Relaxed structures: P63/mcm Hf5Al3N(10-10) on Pnma NaMgF3(010)

2 cells of Hf5Al3N(10-10) on 3 of NaMgF3(010), with [0001] along [100]; the film is strained by −1.6% and −3.3% in the plane and +1.9% along its normal. The learned potential PET-MAD placed the film on the substrate, for up to three pairs of terminations. DFT then relaxed up to 6 Å on each side of the interface, with the rest of the substrate held and the rest of the film rigid, and the same atoms of each slab alone.

The interface (24 Al, 90 F, 40 Hf, 30 Mg, 8 N and 30 Na atoms), relaxed in r2SCAN+rVV10:
222
Lattice="0 5.4421 0 -15.8064 0 0 0 0 46.08" pbc="T T F"
F -12.762 2.548 6.84
F -7.494 2.548 6.84
F -2.225 2.548 6.84
F -10.949 5.267 6.842
F -5.681 5.267 6.842
F -0.412 5.267 6.842
Na -13.104 0.33 7.016
Na -7.835 0.33 7.016
Na -2.566 0.33 7.016
Na -10.606 3.05 7.013
Na -5.337 3.05 7.013
Na -0.069 3.05 7.013
F -14.783 1.641 8.385
F -9.515 1.641 8.385
F -4.246 1.641 8.385
F -14.198 4.364 8.386
F -8.93 4.364 8.386
F -3.661 4.364 8.386
Mg -15.797 0.006 8.74
Mg -10.528 0.006 8.74
Mg -5.259 0.006 8.74
Mg -13.184 2.728 8.739
Mg -7.915 2.728 8.739
Mg -2.647 2.728 8.739
F -12.14 1.087 9.118
F -6.871 1.087 9.118
F -1.603 1.087 9.118
F -11.57 3.808 9.12
F -6.302 3.808 9.12
F -1.033 3.808 9.12
F -13.672 2.887 10.65
F -8.403 2.887 10.65
F -3.135 2.887 10.65
F -15.308 0.169 10.65
F -10.039 0.169 10.65
F -4.771 0.169 10.65
Na -10.619 2.422 10.668
Na -5.35 2.422 10.668
Na -0.081 2.422 10.668
Na -13.095 5.144 10.666
Na -7.826 5.144 10.666
Na -2.557 5.144 10.666
F -12.124 1.101 12.173
F -6.855 1.101 12.173
F -1.586 1.101 12.173
F -11.586 3.822 12.173
F -6.317 3.822 12.173
F -1.048 3.822 12.173
Mg -10.538 0 12.554
Mg -5.269 0 12.554
Mg 0 0 12.554
Mg -13.172 2.721 12.554
Mg -7.903 2.721 12.554
Mg -2.634 2.721 12.554
F -14.758 1.62 12.934
F -9.489 1.62 12.934
F -4.22 1.62 12.934
F -14.22 4.341 12.934
F -8.952 4.341 12.934
F -3.683 4.341 12.934
Na -13.246 0.296 14.442
Na -7.977 0.296 14.442
Na -2.709 0.296 14.442
F -12.663 2.548 14.442
F -7.394 2.548 14.442
F -2.125 2.548 14.442
Na -15.732 3.017 14.442
Na -10.463 3.017 14.442
Na -5.195 3.017 14.442
F -11.047 5.269 14.442
F -5.778 5.269 14.442
F -0.509 5.269 14.442
F -14.758 1.62 15.949
F -9.489 1.62 15.949
F -4.22 1.62 15.949
F -14.22 4.341 15.949
F -8.952 4.341 15.949
F -3.683 4.341 15.949
Mg -10.538 0 16.33
Mg -5.269 0 16.33
Mg 0 0 16.33
Mg -13.172 2.721 16.33
Mg -7.903 2.721 16.33
Mg -2.634 2.721 16.33
F -12.124 1.101 16.711
F -6.855 1.101 16.711
F -1.586 1.101 16.711
F -11.586 3.822 16.711
F -6.317 3.822 16.711
F -1.048 3.822 16.711
F -15.297 0.173 18.218
F -10.028 0.173 18.218
F -4.76 0.173 18.218
Na -10.612 2.425 18.218
Na -5.343 2.425 18.218
Na -0.074 2.425 18.218
F -13.681 2.894 18.218
F -8.412 2.894 18.218
F -3.143 2.894 18.218
Na -13.098 5.146 18.218
Na -7.829 5.146 18.218
Na -2.56 5.146 18.218
F -6.862 1.115 19.71
F -6.311 3.836 19.709
F -1.586 1.045 19.844
F -12.147 1.116 19.753
F -11.588 3.767 19.845
F -1.024 3.835 19.756
Mg -10.555 0.002 20.107
Mg -5.274 0.023 20.105
Mg -7.898 2.745 20.105
Mg -2.617 2.722 20.108
Mg -13.223 2.696 20.166
Mg -15.755 5.418 20.166
F -4.22 1.636 20.424
F -8.953 4.357 20.424
F -9.484 1.637 20.46
F -14.845 1.668 20.492
F -14.137 4.386 20.501
F -3.688 4.357 20.46
Na -8.007 0.351 21.848
Na -5.164 3.072 21.848
Na -2.614 0.205 21.996
F -7.292 2.534 21.985
F -2.111 2.685 21.976
Na -10.558 2.928 21.993
F -5.881 5.253 21.985
F -11.059 5.408 21.975
F -13.065 2.508 22.243
Na -15.698 2.869 22.248
F -0.114 5.233 22.242
Na -13.275 0.134 22.273
F -4.279 1.58 23.216
F -8.893 4.305 23.219
F -9.344 1.537 23.399
F -3.83 4.254 23.399
Mg -5.268 0.074 23.83
Mg -2.822 2.647 23.837
Mg -7.904 2.797 23.83
Mg -10.351 5.372 23.837
F -1.76 1.02 23.921
F -11.417 3.747 23.915
F -11.978 0.915 24.34
Mg -12.947 2.705 24.27
F -1.198 3.634 24.344
Mg -0.227 5.423 24.27
F -6.748 1.318 24.446
F -14.686 1.557 24.411
F -6.425 4.039 24.449
F -14.295 4.28 24.404
Al -12.047 0.543 26.332
Al -1.127 3.271 26.33
Al -4.115 0.358 26.457
Al -9.056 3.082 26.458
Hf -6.673 1.578 26.638
Hf -6.498 4.299 26.641
Hf -14.619 1.669 26.753
Hf -14.363 4.39 26.762
Hf -9.621 0.325 27.695
Hf -1.667 0.362 27.708
Hf -3.551 3.045 27.696
Hf -11.505 3.08 27.706
Al -15.183 0.309 29.197
Al -7.28 0.283 29.154
N -10.542 1.685 29.245
N -2.617 1.693 29.248
Al -13.795 3.017 29.196
Al -5.892 2.996 29.154
N -10.556 4.413 29.247
N -2.629 4.407 29.244
Hf -12.331 0.331 29.258
Hf -4.409 0.309 29.26
Hf -8.764 3.033 29.261
Hf -0.841 3.057 29.258
Hf -9.609 0.312 30.828
Hf -1.709 0.317 30.843
Hf -11.464 3.034 30.842
Hf -3.564 3.03 30.828
Hf -14.488 1.67 31.581
Hf -6.585 1.67 31.581
Hf -14.489 4.391 31.569
Hf -6.586 4.391 31.569
Al -12.106 0.301 32.075
Al -4.203 0.301 32.075
Al -8.972 3.038 32.077
Al -1.068 3.038 32.077
Al -8.153 0.303 33.462
Al -0.25 0.303 33.462
Al -12.922 3.037 33.459
Al -5.019 3.037 33.459
Hf -10.539 1.669 33.956
Hf -2.636 1.669 33.956
Hf -10.538 4.391 33.968
Hf -2.635 4.391 33.968
Hf -13.571 0.312 34.697
Hf -5.668 0.312 34.697
Hf -15.408 3.031 34.696
Hf -7.504 3.031 34.696
Al -11.268 0.315 36.327
Hf -8.38 0.309 36.305
Al -3.365 0.315 36.327
Hf -0.476 0.309 36.305
N -14.491 1.671 36.292
N -6.587 1.671 36.292
Hf -12.702 3.034 36.305
Al -9.81 3.018 36.327
Hf -4.799 3.034 36.305
Al -1.906 3.018 36.327
N -14.491 4.395 36.292
N -6.588 4.395 36.292
Hf -13.561 0.317 37.853
Hf -5.658 0.317 37.853
Hf -15.419 3.034 37.852
Hf -7.516 3.034 37.852
Hf -10.546 1.667 38.72
Hf -2.643 1.667 38.72
Hf -10.529 4.388 38.705
Hf -2.626 4.388 38.705
Al -8.069 0.318 39.255
Al -0.166 0.318 39.255
Al -13.006 3.047 39.255
Al -5.103 3.047 39.255

The strained slab of P63/mcm Hf5Al3N(10-10) alone (24 Al, 40 Hf and 8 N atoms), relaxed in r2SCAN+rVV10:
72
Lattice="0 5.4421 0 -15.8064 0 0 0 0 26.88" pbc="T T F"
Al -12.066 0.309 6.972
Al -4.163 0.259 6.972
Al -9.003 2.994 6.973
Al -1.1 3.041 6.973
Hf -14.506 1.654 7.525
Hf -6.561 1.651 7.523
Hf -14.467 4.375 7.549
Hf -6.604 4.372 7.551
Hf -9.615 0.292 8.348
Hf -1.711 0.294 8.348
Hf -11.456 3.013 8.347
Hf -3.551 3.009 8.348
Al -15.224 0.302 9.898
Hf -12.33 0.289 9.906
Al -7.321 0.305 9.898
Hf -4.426 0.288 9.906
N -10.535 1.652 9.893
N -2.632 1.652 9.892
Al -13.749 3.002 9.898
Hf -8.74 3.017 9.907
Al -5.846 3.002 9.897
Hf -0.837 3.016 9.907
N -10.535 4.373 9.892
N -2.632 4.373 9.893
Hf -9.621 0.295 11.497
Hf -1.718 0.293 11.497
Hf -11.449 3.01 11.496
Hf -3.546 3.012 11.497
Hf -14.486 4.373 12.244
Hf -6.583 4.373 12.244
Hf -14.485 1.653 12.255
Hf -6.582 1.653 12.255
Al -12.104 0.284 12.75
Al -4.2 0.284 12.75
Al -8.969 3.021 12.751
Al -1.066 3.021 12.751
Al -8.151 0.286 14.137
Al -0.248 0.286 14.137
Al -12.92 3.02 14.134
Al -5.017 3.02 14.134
Hf -10.536 1.652 14.631
Hf -2.633 1.652 14.631
Hf -10.536 4.373 14.643
Hf -2.633 4.373 14.643
Hf -13.569 0.295 15.371
Hf -5.666 0.295 15.371
Hf -15.405 3.014 15.371
Hf -7.502 3.014 15.371
Al -11.265 0.298 17.002
Hf -8.377 0.292 16.98
Al -3.362 0.298 17.002
Hf -0.474 0.292 16.98
N -14.488 1.654 16.967
N -6.585 1.654 16.967
Hf -12.7 3.017 16.98
Al -9.807 3.001 17.001
Hf -4.796 3.017 16.98
Al -1.904 3.001 17.001
N -14.488 4.378 16.966
N -6.585 4.378 16.966
Hf -13.558 0.3 18.528
Hf -5.655 0.3 18.528
Hf -15.417 3.017 18.526
Hf -7.513 3.017 18.526
Hf -10.543 1.65 19.395
Hf -2.64 1.65 19.395
Hf -10.526 4.371 19.38
Hf -2.623 4.371 19.38
Al -8.067 0.301 19.93
Al -0.164 0.301 19.93
Al -13.003 3.029 19.929
Al -5.1 3.029 19.929

The interface (24 Al, 90 F, 40 Hf, 30 Mg, 8 N and 30 Na atoms), relaxed in r2SCAN+rVV10:
222
Lattice="0 5.4421 0 -15.8064 0 0 0 0 46.08" pbc="T T F"
F -12.057 1.197 6.688
F -6.788 1.197 6.688
F -1.519 1.197 6.688
F -11.655 3.922 6.677
F -6.387 3.922 6.677
F -1.118 3.922 6.677
Mg -10.616 0.027 7.144
Mg -5.347 0.027 7.144
Mg -0.078 0.027 7.144
Mg -13.093 2.751 7.145
Mg -7.824 2.751 7.145
Mg -2.555 2.751 7.145
F -14.654 1.542 7.377
F -9.385 1.542 7.377
F -4.116 1.542 7.377
F -14.326 4.262 7.375
F -9.057 4.262 7.375
F -3.788 4.262 7.375
Na -13.281 0.273 8.938
Na -8.012 0.273 8.938
Na -2.743 0.273 8.938
Na -15.694 2.989 8.937
Na -10.425 2.989 8.937
Na -5.156 2.989 8.937
F -12.655 2.574 9.021
F -7.386 2.574 9.021
F -2.118 2.574 9.021
F -11.055 5.287 9.021
F -5.786 5.287 9.021
F -0.518 5.287 9.021
F -14.75 1.612 10.502
F -9.482 1.612 10.502
F -4.213 1.612 10.502
F -14.228 4.332 10.501
F -8.96 4.332 10.501
F -3.691 4.332 10.501
Mg -13.17 2.719 10.917
Mg -7.901 2.719 10.917
Mg -2.633 2.719 10.917
Mg -10.538 5.439 10.917
Mg -5.269 5.439 10.917
Mg -0.001 5.439 10.917
F -12.117 1.108 11.302
F -6.848 1.108 11.302
F -1.58 1.108 11.302
F -11.592 3.83 11.308
F -6.324 3.83 11.308
F -1.055 3.83 11.308
F -15.297 0.173 12.812
F -10.028 0.173 12.812
F -4.76 0.173 12.812
Na -10.612 2.425 12.812
Na -5.343 2.425 12.812
Na -0.074 2.425 12.812
F -13.681 2.894 12.812
F -8.412 2.894 12.812
F -3.143 2.894 12.812
Na -13.098 5.146 12.812
Na -7.829 5.146 12.812
Na -2.56 5.146 12.812
F -12.124 1.101 14.319
F -6.855 1.101 14.319
F -1.586 1.101 14.319
F -11.586 3.822 14.319
F -6.317 3.822 14.319
F -1.048 3.822 14.319
Mg -10.538 0 14.7
Mg -5.269 0 14.7
Mg 0 0 14.7
Mg -13.172 2.721 14.7
Mg -7.903 2.721 14.7
Mg -2.634 2.721 14.7
F -14.758 1.62 15.081
F -9.489 1.62 15.081
F -4.22 1.62 15.081
F -14.22 4.341 15.081
F -8.952 4.341 15.081
F -3.683 4.341 15.081
Na -13.246 0.296 16.588
Na -7.977 0.296 16.588
Na -2.709 0.296 16.588
F -12.663 2.548 16.588
F -7.394 2.548 16.588
F -2.125 2.548 16.588
Na -15.732 3.017 16.588
Na -10.463 3.017 16.588
Na -5.195 3.017 16.588
F -11.047 5.269 16.588
F -5.778 5.269 16.588
F -0.509 5.269 16.588
F -14.758 1.62 18.096
F -9.489 1.62 18.096
F -4.22 1.62 18.096
F -14.22 4.341 18.096
F -8.952 4.341 18.096
F -3.683 4.341 18.096
Mg -10.538 0 18.476
Mg -5.269 0 18.476
Mg 0 0 18.476
Mg -13.172 2.721 18.476
Mg -7.903 2.721 18.476
Mg -2.634 2.721 18.476
F -12.124 1.101 18.857
F -6.855 1.101 18.857
F -1.586 1.101 18.857
F -11.586 3.822 18.857
F -6.317 3.822 18.857
F -1.048 3.822 18.857
F -4.685 0.233 20.317
Na -5.256 2.479 20.34
F -8.485 2.953 20.317
Na -7.912 5.2 20.34
F -15.427 0.129 20.417
F -10.162 0.105 20.419
Na -0.032 2.454 20.417
F -13.553 2.847 20.415
F -3.005 2.822 20.421
Na -13.139 5.175 20.417
Na -10.674 2.45 20.455
Na -2.495 5.171 20.457
F -6.845 1.171 21.754
F -6.324 3.891 21.751
F -12.165 1.036 22.048
F -1.001 3.757 22.048
Mg -5.274 0.066 22.15
Mg -7.896 2.788 22.15
Mg -10.521 0.045 22.388
F -1.623 1.045 22.366
Mg -13.197 2.643 22.382
Mg -2.646 2.764 22.392
F -11.541 3.767 22.352
Mg -15.774 5.362 22.385
F -14.857 1.625 22.524
F -9.516 1.702 22.471
F -14.111 4.348 22.515
F -3.654 4.42 22.465
F -4.268 1.735 22.635
F -8.897 4.459 22.63
F -7.552 2.617 24.006
F -5.618 5.333 24.006
Na -7.728 0.44 24.051
Na -5.443 3.156 24.054
Na -3.205 0.298 24.179
Na -9.97 3.039 24.177
Na -0.033 2.575 24.279
Na -13.136 5.306 24.273
F -10.816 0.229 24.442
F -13.245 2.3 24.401
F -2.346 2.971 24.443
F -15.705 5.012 24.403
Al -13.003 2.248 26.28
Al -0.137 4.962 26.283
Hf -10.633 0.447 26.649
Al -4.977 1.721 26.64
Al -8.166 4.444 26.64
Hf -2.518 3.174 26.651
Hf -2.579 0.485 27.293
Hf -10.561 3.202 27.3
Hf -15.4 1.975 27.849
Hf -7.482 1.764 27.882
Hf -5.658 4.486 27.88
Hf -13.545 4.696 27.851
N -6.562 0.42 29.433
N -14.479 0.615 29.369
Al -9.796 1.676 29.391
Hf -12.677 1.96 29.401
Al -1.877 2.034 29.392
N -6.577 3.141 29.432
N -14.467 3.335 29.369
Al -3.342 4.405 29.389
Hf -0.462 4.679 29.399
Al -11.263 4.76 29.394
Hf -4.775 1.774 29.464
Hf -8.363 4.492 29.464
Hf -7.495 1.816 31.021
Hf -15.381 1.915 30.997
Hf -5.644 4.54 31.021
Hf -13.565 4.639 30.999
Hf -10.52 0.502 31.762
Hf -2.617 0.502 31.762
Hf -10.521 3.222 31.75
Hf -2.618 3.222 31.75
Al -12.907 1.87 32.258
Al -5.003 1.87 32.258
Al -8.138 4.575 32.257
Al -0.235 4.575 32.257
Al -8.954 1.869 33.641
Al -1.051 1.869 33.641
Al -12.089 4.577 33.644
Al -4.185 4.577 33.644
Hf -14.474 0.501 34.138
Hf -6.571 0.501 34.138
Hf -14.473 3.222 34.15
Hf -6.57 3.222 34.15
Hf -11.44 1.863 34.878
Hf -3.537 1.863 34.878
Hf -9.603 4.586 34.878
Hf -1.7 4.586 34.878
N -10.523 0.503 36.474
N -2.619 0.503 36.474
Al -13.745 1.85 36.508
Al -5.842 1.85 36.508
Hf -8.734 1.866 36.486
Hf -0.831 1.866 36.486
N -10.523 3.227 36.473
N -2.62 3.227 36.473
Al -15.203 4.589 36.509
Hf -12.315 4.583 36.487
Al -7.3 4.589 36.509
Hf -4.412 4.583 36.487
Hf -11.451 1.866 38.033
Hf -3.548 1.866 38.033
Hf -9.593 4.591 38.035
Hf -1.69 4.591 38.035
Hf -14.481 0.499 38.902
Hf -6.578 0.499 38.902
Hf -14.464 3.22 38.887
Hf -6.561 3.22 38.887
Al -9.038 1.879 39.436
Al -1.135 1.879 39.436
Al -12.005 4.592 39.436
Al -4.101 4.592 39.436
